Relaxed structures: Sr3Nb2O7

In Sr3Nb2O7, one Nb atom in 4 was replaced by V or Ta. All runs used one cell of 24 atoms, in which the atoms and the lattice relaxed.

Sr3Nb2O7 (I4/mmm), relaxed in r2SCAN (our DFT code):
{"group": "I4/mmm", "cell": {"a": 4.021, "c": 20.751}, "sites": [["Nb", "4e", 0, 0, 0.4024], ["O", "2b", 0, 0, 0.5], ["O", "4e", 0, 0, 0.3027], ["O", "8g", 0, 0.5, 0.097], ["Sr", "2a", 0, 0, 0], ["Sr", "4e", 0, 0, 0.1863]]}

Sr3Nb2O7 (I4/mmm), relaxed in PBEsol (our DFT code):
{"group": "I4/mmm", "cell": {"a": 4.003, "c": 20.603}, "sites": [["Nb", "4e", 0, 0, 0.4021], ["O", "2b", 0, 0, 0.5], ["O", "4e", 0, 0, 0.3023], ["O", "8g", 0, 0.5, 0.0972], ["Sr", "2a", 0, 0, 0], ["Sr", "4e", 0, 0, 0.1861]]}

Sr3Nb2O7 (started in I4/mmm), relaxed in GAM (VASP):
{"group": "Fmmm", "cell": {"a": 5.741, "b": 5.743, "c": 21.017}, "sites": [["Nb", "8i", 0, 0, 0.4026], ["O", "4b", 0, 0, 0.5], ["O", "8i", 0, 0, 0.303], ["O", "16j", 0.25, 0.25, 0.0969], ["Sr", "4a", 0, 0, 0], ["Sr", "8i", 0, 0, 0.1868]]}

Sr3Nb2O7 (I4/mmm), relaxed in r2SCAN+D3(BJ)-ATM (our DFT code):
{"group": "I4/mmm", "cell": {"a": 4.013, "c": 20.704}, "sites": [["Nb", "4e", 0, 0, 0.4023], ["O", "2b", 0, 0, 0.5], ["O", "4e", 0, 0, 0.3026], ["O", "8g", 0, 0.5, 0.097], ["Sr", "2a", 0, 0, 0], ["Sr", "4e", 0, 0, 0.1863]]}

Sr3Nb2O7 (I4/mmm), relaxed in HSE06 (our DFT code):
{"group": "I4/mmm", "cell": {"a": 4.006, "c": 20.699}, "sites": [["Nb", "4e", 0, 0, 0.4027], ["O", "2b", 0, 0, 0.5], ["O", "4e", 0, 0, 0.3031], ["O", "8g", 0, 0.5, 0.0969], ["Sr", "2a", 0, 0, 0], ["Sr", "4e", 0, 0, 0.1865]]}

Sr3Nb2O7 (I4/mmm), relaxed in HISS (our DFT code):
{"group": "I4/mmm", "cell": {"a": 3.992, "c": 20.652}, "sites": [["Nb", "4e", 0, 0, 0.4028], ["O", "2b", 0, 0, 0.5], ["O", "4e", 0, 0, 0.3033], ["O", "8g", 0, 0.5, 0.0968], ["Sr", "2a", 0, 0, 0], ["Sr", "4e", 0, 0, 0.1866]]}

V substituting for Nb in Sr3Nb2O7 (I4/mmm), 1 in 4, spin-polarized, relaxed in r2SCAN (our DFT code):
24
Lattice="-4.0064 4.0064 0 -4.0076 -4.0076 0 2.0038 2.0038 10.2789" pbc="T T T"
O -2.004 -2.004 0.023
O -2.003 2.003 0.031
O -4.013 -2.001 2.008
Nb -2.004 -2.004 1.973
O -6.007 -0.007 2.008
O -2.007 0.005 2.008
O -4.001 1.999 2.008
Nb -2.003 2.003 2.033
Sr -4.007 -0.001 3.808
Sr 0 0 3.866
O -2.004 -2.004 4.016
O -2.003 2.003 4.031
O -4.007 -0.001 6.232
O 0 0 6.223
Sr -2.004 -2.004 6.497
Sr -2.003 2.003 6.515
Nb -4.007 -0.001 8.241
O -2.032 0 8.307
V 0 0 8.272
O -4.006 1.974 8.307
O 0 2.032 8.307
O -1.974 4.006 8.307
Sr -2.004 -2.004 10.163
Sr -2.003 2.003 10.161

V substituting for Nb in Sr3Nb2O7 (I4/mmm), 1 in 4, spin-polarized, relaxed in PBEsol (our DFT code) (doubtful):
24
Lattice="-3.9639 3.9639 0 -3.9652 -3.9652 0 1.9826 1.9826 10.24" pbc="T T T"
O -1.982 1.982 0.012
O -3.968 -1.981 1.995
Nb -1.983 -1.983 1.961
O -5.945 -0.004 1.995
O -1.984 0.003 1.995
O -3.961 1.98 1.995
Nb -1.982 1.982 2.023
Sr -3.965 -0.001 3.813
Sr 0 0 3.873
O -1.983 -1.983 4.02
O -1.982 1.982 4.043
O -3.965 -0.001 6.204
O 0 0 6.23
Sr -1.983 -1.983 6.467
Sr -1.982 1.982 6.486
Nb -3.965 -0.001 8.221
V 0 0 8.246
O -1.971 0 8.267
O -3.964 1.993 8.267
O 0 1.971 8.267
O -1.993 3.964 8.267
Sr -1.983 -1.983 10.127
Sr -1.982 1.982 10.124
O 0 0 10.225

V substituting for Nb in Sr3Nb2O7 (I4/mmm), 1 in 4, spin-polarized, relaxed in GAM (VASP):
24
Lattice="-4.0522 4.0522 0 -4.0524 -4.0524 0 2.0262 2.0262 10.4123" pbc="T T T"
O -2.026 -2.026 0.05
O -2.026 2.026 0.044
O -4.058 -2.022 2.041
Nb -2.026 -2.026 2.001
O -6.075 -0.006 2.041
O -2.03 0.006 2.041
O -4.046 2.022 2.041
Nb -2.026 2.026 2.053
Sr -4.052 0 3.863
Sr 0 0 3.916
O -2.026 -2.026 4.066
O -2.026 2.026 4.07
O -4.052 0 6.32
O 0 0 6.295
Sr -2.026 -2.026 6.567
Sr -2.026 2.026 6.582
Nb -4.052 0 8.341
O -2.066 0.001 8.414
V 0 0 8.375
O -4.052 1.987 8.414
O -0.001 2.066 8.414
O -1.987 4.052 8.414
Sr -2.026 -2.026 10.294
Sr -2.026 2.026 10.292

V substituting for Nb in Sr3Nb2O7 (I4/mmm), 1 in 4, spin-polarized, relaxed in r2SCAN+D3(BJ)-ATM (our DFT code):
24
Lattice="-3.9965 3.9965 0 -3.9977 -3.9977 0 1.9989 1.9989 10.2572" pbc="T T T"
O -1.999 -1.999 0.019
O -1.998 1.998 0.03
O -4.003 -1.996 2.003
Nb -1.999 -1.999 1.968
O -5.992 -0.006 2.003
O -2.002 0.005 2.003
O -3.991 1.995 2.003
Nb -1.998 1.998 2.029
Sr -3.997 -0.001 3.803
Sr 0 0 3.86
O -1.999 -1.999 4.011
O -1.998 1.998 4.027
O -3.997 -0.001 6.216
O 0 0 6.209
Sr -1.999 -1.999 6.482
Sr -1.998 1.998 6.501
Nb -3.997 -0.001 8.224
O -2.025 0 8.289
V 0 0 8.254
O -3.996 1.972 8.289
O 0 2.025 8.289
O -1.972 3.996 8.289
Sr -1.999 -1.999 10.142
Sr -1.998 1.998 10.14

V substituting for Nb in Sr3Nb2O7 (I4/mmm), 1 in 4, spin-polarized, relaxed in HSE06 (our DFT code):
24
Lattice="-4.0088 4.0088 0 -4.01 -4.01 0 2.005 2.005 10.2609" pbc="T T T"
O -2.005 -2.005 0.072
O -2.004 2.004 0.051
O -4.017 -1.999 2.019
Nb -2.005 -2.005 1.982
O -6.008 -0.008 2.019
O -2.011 0.007 2.019
O -4.002 1.998 2.019
Nb -2.004 2.004 2.033
Sr -4.009 -0.001 3.783
Sr 0 0 3.843
O -2.005 -2.005 3.994
O -2.004 2.004 4
O -4.009 -0.001 6.228
O 0 0 6.165
Sr -2.005 -2.005 6.481
Sr -2.004 2.004 6.499
Nb -4.009 -0.001 8.207
O -2.062 0 8.299
V 0 0 8.253
O -4.008 1.947 8.299
O 0 2.062 8.299
O -1.947 4.008 8.299
Sr -2.005 -2.005 10.133
Sr -2.004 2.004 10.132

V substituting for Nb in Sr3Nb2O7 (I4/mmm), 1 in 4, spin-polarized, relaxed in HISS (our DFT code):
24
Lattice="-3.9997 3.9997 0 -4.0007 -4.0007 0 2.0003 2.0003 10.2531" pbc="T T T"
O -2 -2 0.091
O -2 2 0.056
O -4.007 -1.994 2.022
Nb -2 -2 1.984
O -5.993 -0.007 2.022
O -2.007 0.006 2.022
O -3.993 1.993 2.022
Nb -2 2 2.029
Sr -4 -0.001 3.785
Sr 0 0 3.833
O -2 -2 3.987
O -2 2 3.987
O 0 0 6.14
O -4 -0.001 6.232
Sr -2 -2 6.473
Sr -2 2 6.489
Nb -4 -0.001 8.197
V 0 0 8.24
O -2.071 0 8.299
O -3.999 1.929 8.299
O 0 2.071 8.299
O -1.929 3.999 8.299
Sr -2 -2 10.115
Sr -2 2 10.116

Ta substituting for Nb in Sr3Nb2O7 (I4/mmm), 1 in 4, relaxed in r2SCAN (our DFT code):
24
Lattice="-4.021 4.021 0 -4.0211 -4.0211 0 2.0106 2.0106 10.3784" pbc="T T T"
Sr -4.021 0 0.029
Sr 0 0 0.029
O -4.019 -2.012 2.008
Nb -2.011 -2.011 2.031
O -6.033 0.002 2.008
O -2.009 -0.002 2.008
O -4.023 2.012 2.008
Nb -2.011 2.011 2.02
Sr -4.021 0 3.864
Sr 0 0 3.861
O -2.011 -2.011 4.105
O -2.011 2.011 4.106
O -4.021 0 6.287
O 0 0 6.309
Sr -2.011 -2.011 6.507
Sr -2.011 2.011 6.504
Ta 0 0 8.348
Nb -4.021 0 8.355
O -1.993 0 8.359
O -4.021 2.028 8.359
O 0 1.993 8.359
O -2.028 4.021 8.359
O -4.021 0 10.364
O 0 0 10.35

Ta substituting for Nb in Sr3Nb2O7 (I4/mmm), 1 in 4, relaxed in PBEsol (our DFT code):
24
Lattice="-4.0036 4.0036 0 -4.0036 -4.0036 0 2.0018 2.0018 10.3053" pbc="T T T"
Sr -4.004 0 0.032
Sr 0 0 0.031
O -4.002 -2.003 1.999
Nb -2.002 -2.002 2.022
O -6.006 0.002 1.999
O -2.001 -0.002 1.999
O -4.005 2.003 1.999
Nb -2.002 2.002 2.012
Sr -4.004 0 3.835
Sr 0 0 3.831
O -2.002 -2.002 4.084
O -2.002 2.002 4.084
O -4.004 0 6.232
O 0 0 6.247
Sr -2.002 -2.002 6.463
Sr -2.002 2.002 6.46
Nb -4.004 0 8.29
O -1.989 0 8.296
Ta 0 0 8.284
O -4.004 2.014 8.296
O 0 1.989 8.296
O -2.014 4.004 8.296
O -4.004 0 10.294
O 0 0 10.284

Ta substituting for Nb in Sr3Nb2O7 (I4/mmm), 1 in 4, relaxed in GAM (VASP):
24
Lattice="-4.061 4.061 0 -4.0603 -4.0603 0 2.0301 2.0301 10.5121" pbc="T T T"
Sr -4.061 0 0.035
Sr 0 0 0.036
O -4.058 -2.031 2.032
O -6.092 0.003 2.032
O -2.029 -0.003 2.032
O -4.064 2.032 2.032
Nb -2.031 2.031 2.04
Nb -2.03 -2.03 2.056
Sr -4.061 0 3.928
Sr 0 0 3.925
O -2.03 -2.03 4.155
O -2.031 2.031 4.157
O -4.061 0 6.374
O 0 0 6.399
Sr -2.03 -2.03 6.58
Sr -2.031 2.031 6.576
Nb -4.061 0 8.467
O -2.01 0 8.466
Ta 0 0 8.459
O 0 2.01 8.466
O -4.061 2.051 8.466
O -2.051 4.061 8.466
O -4.061 0 10.492
O 0 0 10.475

Ta substituting for Nb in Sr3Nb2O7 (I4/mmm), 1 in 4, relaxed in r2SCAN+D3(BJ)-ATM (our DFT code):
24
Lattice="-4.0127 4.0127 0 -4.0128 -4.0128 0 2.0064 2.0064 10.3543" pbc="T T T"
Sr -4.013 0 0.029
Sr 0 0 0.029
O -4.011 -2.007 2.004
Nb -2.006 -2.006 2.027
O -6.02 0.002 2.004
O -2.005 -0.002 2.004
O -4.015 2.007 2.004
Nb -2.006 2.006 2.016
Sr -4.013 0 3.855
Sr 0 0 3.853
O -2.006 -2.006 4.099
O -2.006 2.006 4.1
O -4.013 0 6.268
O 0 0 6.29
Sr -2.006 -2.006 6.492
Sr -2.006 2.006 6.489
Nb -4.013 0 8.335
O -1.99 0 8.34
Ta 0 0 8.328
O -4.013 2.023 8.34
O 0 1.99 8.34
O -2.023 4.013 8.34
O -4.013 0 10.341
O 0 0 10.327

Ta substituting for Nb in Sr3Nb2O7 (I4/mmm), 1 in 4, relaxed in HSE06 (our DFT code):
24
Lattice="-4.0074 4.0074 0 -4.0075 -4.0075 0 2.0038 2.0038 10.3571" pbc="T T T"
Sr -4.007 0 0.035
Sr 0 0 0.034
O -4.005 -2.005 2.003
Nb -2.004 -2.004 2.024
O -6.012 0.003 2.003
O -2.003 -0.003 2.003
O -4.01 2.005 2.003
Nb -2.004 2.004 2.009
Sr -4.007 0 3.862
Sr 0 0 3.855
O -2.004 -2.004 4.093
O -2.004 2.004 4.093
O -4.007 0 6.284
O 0 0 6.3
Sr -2.004 -2.004 6.487
Sr -2.004 2.004 6.483
Nb -4.007 0 8.344
O -1.99 0 8.342
Ta 0 0 8.334
O -4.008 2.018 8.342
O 0 1.99 8.342
O -2.018 4.008 8.342
O -4.007 0 10.339
O 0 0 10.329
